Relaxed structures: P-3m1 NiTe2(0001) on Pmc21 AlInN2(110) [wurtzite (10-10)]

8 cells of NiTe2(0001) on 3 of AlInN2(110), with [1-100] along [1-10]; the film is strained by +4.6% and −0.5% in the plane and −2.6% along its normal. The learned potential PET-MAD placed the film on the substrate, for up to three pairs of terminations. DFT then relaxed up to 6 Å on each side of the interface, with the rest of the substrate held and the rest of the film rigid, and the same atoms of each slab alone.

The interface (42 Al, 42 In, 84 N, 24 Ni and 48 Te atoms), relaxed in r2SCAN+rVV10:
240
Lattice="0 6.6342 0 -16.1045 0 0 0 0 48" pbc="T T F"
N -11.58 0.825 7.335
N -6.212 0.825 7.335
N -0.844 0.825 7.335
N -11.281 4.432 7.349
N -5.913 4.432 7.349
N -0.544 4.432 7.349
In -13.321 4.369 7.373
In -7.952 4.369 7.373
In -2.584 4.369 7.373
Al -13.306 0.988 7.644
Al -7.938 0.988 7.644
Al -2.57 0.988 7.644
In -10.78 2.567 8.134
In -5.412 2.567 8.134
In -0.044 2.567 8.134
Al -10.778 6.021 8.144
Al -5.41 6.021 8.144
Al -0.042 6.021 8.144
N -14.254 6.121 8.074
N -8.885 6.121 8.074
N -3.517 6.121 8.074
N -13.984 2.564 8.309
N -8.616 2.564 8.309
N -3.248 2.564 8.309
In -13.414 5.978 10.135
In -8.046 5.978 10.135
In -2.678 5.978 10.135
N -11.238 6.08 10.069
N -5.87 6.08 10.069
N -0.501 6.08 10.069
N -11.537 2.471 10.194
N -6.168 2.471 10.194
N -0.8 2.471 10.194
Al -13.405 2.615 10.18
Al -8.036 2.615 10.18
Al -2.668 2.615 10.18
Al -10.738 1.007 11.047
Al -5.37 1.007 11.047
Al -0.002 1.007 11.047
N -14.219 1.12 10.967
N -8.851 1.12 10.967
N -3.482 1.12 10.967
N -13.941 4.17 11.139
In -10.759 4.237 11.068
N -8.573 4.17 11.139
In -5.39 4.237 11.068
N -3.205 4.17 11.139
In -0.022 4.237 11.068
In -13.416 0.996 12.943
In -8.048 0.996 12.943
In -2.68 0.996 12.943
N -11.235 1.065 12.904
N -5.867 1.065 12.904
N -0.499 1.065 12.904
Al -13.409 4.236 12.988
Al -8.041 4.236 12.988
Al -2.673 4.236 12.988
N -11.533 4.103 13.063
N -6.164 4.103 13.063
N -0.796 4.103 13.063
N -14.217 2.763 13.828
N -8.849 2.763 13.828
N -3.481 2.763 13.828
Al -16.093 2.63 13.904
Al -10.725 2.63 13.904
Al -5.357 2.63 13.904
In -16.101 5.87 13.948
In -10.732 5.87 13.948
In -5.364 5.87 13.948
N -13.919 5.801 13.987
N -8.551 5.801 13.987
N -3.183 5.801 13.987
In -13.416 2.626 15.799
In -8.048 2.626 15.799
In -2.68 2.626 15.799
N -11.235 2.695 15.76
N -5.867 2.695 15.76
N -0.499 2.695 15.76
Al -13.409 5.865 15.843
Al -8.041 5.865 15.843
Al -2.673 5.865 15.843
N -11.533 5.733 15.919
N -6.164 5.733 15.919
N -0.796 5.733 15.919
N -14.217 4.392 16.684
N -8.849 4.392 16.684
N -3.481 4.392 16.684
N -13.919 0.796 16.843
N -8.551 0.796 16.843
N -3.183 0.796 16.843
In -16.101 0.865 16.804
In -10.732 0.865 16.804
In -5.364 0.865 16.804
Al -16.093 4.26 16.759
Al -10.725 4.26 16.759
Al -5.357 4.26 16.759
N -11.235 4.324 18.615
N -5.867 4.324 18.615
N -0.499 4.324 18.615
Al -13.409 0.861 18.699
Al -8.041 0.861 18.699
Al -2.673 0.861 18.699
In -13.416 4.255 18.655
In -8.048 4.255 18.655
In -2.68 4.255 18.655
N -11.533 0.728 18.775
N -6.164 0.728 18.775
N -0.796 0.728 18.775
N -14.217 6.022 19.54
N -8.849 6.022 19.54
N -3.481 6.022 19.54
Al -16.093 5.889 19.615
Al -10.725 5.889 19.615
Al -5.357 5.889 19.615
N -13.919 2.426 19.699
N -8.551 2.426 19.699
N -3.183 2.426 19.699
In -16.101 2.495 19.66
In -10.732 2.495 19.66
In -5.364 2.495 19.66
Al -2.675 2.476 21.545
In -13.419 5.898 21.511
In -8.044 5.905 21.518
In -2.716 5.873 21.55
N -0.526 5.941 21.468
N -11.243 5.957 21.452
N -5.862 5.952 21.468
N -11.526 2.379 21.634
N -6.167 2.372 21.631
N -0.792 2.36 21.635
Al -13.412 2.492 21.55
Al -8.047 2.493 21.564
Al -16.092 0.865 22.434
Al -10.716 0.876 22.424
Al -5.362 0.886 22.442
N -14.218 1.019 22.4
N -8.839 1.019 22.427
N -3.487 1.034 22.41
N -13.932 4.066 22.524
N -8.543 4.074 22.545
In -5.367 4.133 22.511
In -0.007 4.135 22.512
In -10.714 4.158 22.492
N -3.192 3.999 22.563
N -11.274 0.925 24.247
N -5.921 0.945 24.283
N -0.518 0.918 24.291
In -13.431 0.928 24.41
In -2.693 0.932 24.41
Al -13.424 4.101 24.381
Al -8.082 4.104 24.433
Al -2.697 4.118 24.444
In -8.097 0.922 24.475
N -11.548 4.029 24.479
N -6.193 4.032 24.517
N -0.815 3.958 24.536
Al -15.987 2.474 25.088
Al -10.678 2.502 25.065
Al -5.426 2.497 25.204
N -14.207 2.68 25.21
N -8.896 2.686 25.237
N -3.187 5.709 25.156
N -13.982 5.679 25.316
In -5.269 5.796 25.29
N -3.565 2.666 25.434
N -8.659 5.673 25.376
In -10.836 5.809 25.421
In -0.048 5.766 25.404
Te -12.997 5.558 27.358
Te -2.975 2.27 27.604
Te -11.002 2.127 27.746
Te -6.769 2.186 27.68
Te -8.799 5.429 27.655
Te -15.223 2.159 27.831
Te -4.973 5.515 28.037
Te -0.902 5.536 28.033
Ni -13.025 1.042 28.879
Ni -8.952 1.034 28.921
Ni -10.913 4.282 29.01
Ni -4.919 1.138 29.111
Ni -15.044 4.346 29.114
Ni -6.91 4.35 29.115
Ni -2.952 4.362 29.104
Ni -0.861 1.034 29.326
Te -11.023 6.489 30.103
Te -12.982 3.27 30.229
Te -8.903 3.245 30.328
Te -2.948 0.032 30.445
Te -0.996 3.218 30.449
Te -14.815 6.54 30.381
Te -7.051 6.614 30.357
Te -4.928 3.266 30.471
Te -14.979 2.299 32.969
Te -10.953 2.299 32.969
Te -6.927 2.299 32.969
Te -2.901 2.299 32.969
Te -12.966 5.616 32.969
Te -8.94 5.616 32.969
Te -4.914 5.616 32.969
Te -0.888 5.616 32.969
Ni -12.967 1.209 34.236
Ni -8.94 1.209 34.236
Ni -4.914 1.209 34.236
Ni -0.888 1.209 34.236
Ni -14.98 4.526 34.236
Ni -10.954 4.526 34.236
Ni -6.927 4.526 34.236
Ni -2.901 4.526 34.236
Te -14.979 0.12 35.502
Te -10.953 0.12 35.502
Te -6.927 0.12 35.502
Te -2.901 0.12 35.502
Te -12.966 3.438 35.502
Te -8.94 3.438 35.502
Te -4.914 3.438 35.502
Te -0.888 3.438 35.502
Te -14.98 2.428 38.173
Te -10.954 2.428 38.173
Te -6.927 2.428 38.173
Te -2.901 2.428 38.173
Te -12.967 5.745 38.173
Te -8.94 5.745 38.173
Te -4.914 5.745 38.173
Te -0.888 5.745 38.173
Ni -12.965 1.356 39.415
Ni -8.939 1.356 39.415
Ni -4.913 1.356 39.415
Ni -0.887 1.356 39.415
Ni -14.978 4.673 39.415
Ni -10.952 4.673 39.415
Ni -6.926 4.673 39.415
Ni -2.9 4.673 39.415
Te -14.98 0.282 40.697
Te -10.954 0.282 40.697
Te -6.928 0.282 40.697
Te -2.901 0.282 40.697
Te -12.967 3.599 40.697
Te -8.941 3.599 40.697
Te -4.914 3.599 40.697
Te -0.888 3.599 40.697

The strained slab of P-3m1 NiTe2(0001) alone (24 Ni and 48 Te atoms), relaxed in r2SCAN+rVV10:
72
Lattice="0 6.6342 0 -16.1045 0 0 0 0 26.88" pbc="T T F"
Te -14.966 2.132 6.993
Te -10.94 2.131 6.993
Te -6.913 2.132 6.993
Te -2.888 2.132 6.992
Te -12.953 5.449 6.992
Te -8.927 5.449 6.993
Te -4.901 5.449 6.993
Te -0.874 5.449 6.993
Ni -12.953 1.048 8.276
Ni -8.926 1.048 8.276
Ni -4.9 1.048 8.276
Ni -0.875 1.048 8.276
Ni -14.966 4.365 8.276
Ni -10.94 4.365 8.276
Ni -6.914 4.365 8.276
Ni -2.887 4.365 8.276
Te -12.953 3.279 9.541
Te -8.927 3.279 9.54
Te -4.901 3.279 9.54
Te -0.874 3.279 9.54
Te -14.966 6.596 9.54
Te -10.94 6.596 9.54
Te -6.914 6.596 9.541
Te -2.888 6.595 9.541
Te -14.962 2.277 12.177
Te -10.936 2.277 12.177
Te -6.91 2.277 12.177
Te -2.883 2.277 12.177
Te -12.949 5.594 12.177
Te -8.923 5.594 12.177
Te -4.896 5.594 12.177
Te -0.87 5.594 12.177
Ni -12.949 1.188 13.444
Ni -8.923 1.188 13.444
Ni -4.897 1.188 13.444
Ni -0.871 1.188 13.444
Ni -14.962 4.505 13.444
Ni -10.936 4.505 13.444
Ni -6.91 4.505 13.444
Ni -2.884 4.505 13.444
Te -14.962 0.099 14.709
Te -10.936 0.099 14.709
Te -6.91 0.099 14.709
Te -2.883 0.099 14.709
Te -12.949 3.416 14.709
Te -8.923 3.416 14.709
Te -4.896 3.416 14.709
Te -0.87 3.416 14.709
Te -14.962 2.406 17.38
Te -10.936 2.406 17.38
Te -6.91 2.406 17.38
Te -2.884 2.406 17.38
Te -12.949 5.723 17.38
Te -8.923 5.723 17.38
Te -4.897 5.723 17.38
Te -0.871 5.723 17.38
Ni -12.948 1.334 18.622
Ni -8.922 1.334 18.622
Ni -4.896 1.334 18.622
Ni -0.869 1.334 18.622
Ni -14.961 4.651 18.622
Ni -10.935 4.651 18.622
Ni -6.909 4.651 18.622
Ni -2.882 4.651 18.622
Te -14.962 0.261 19.904
Te -10.936 0.261 19.904
Te -6.91 0.261 19.904
Te -2.884 0.261 19.904
Te -12.949 3.578 19.904
Te -8.923 3.578 19.904
Te -4.897 3.578 19.904
Te -0.871 3.578 19.904
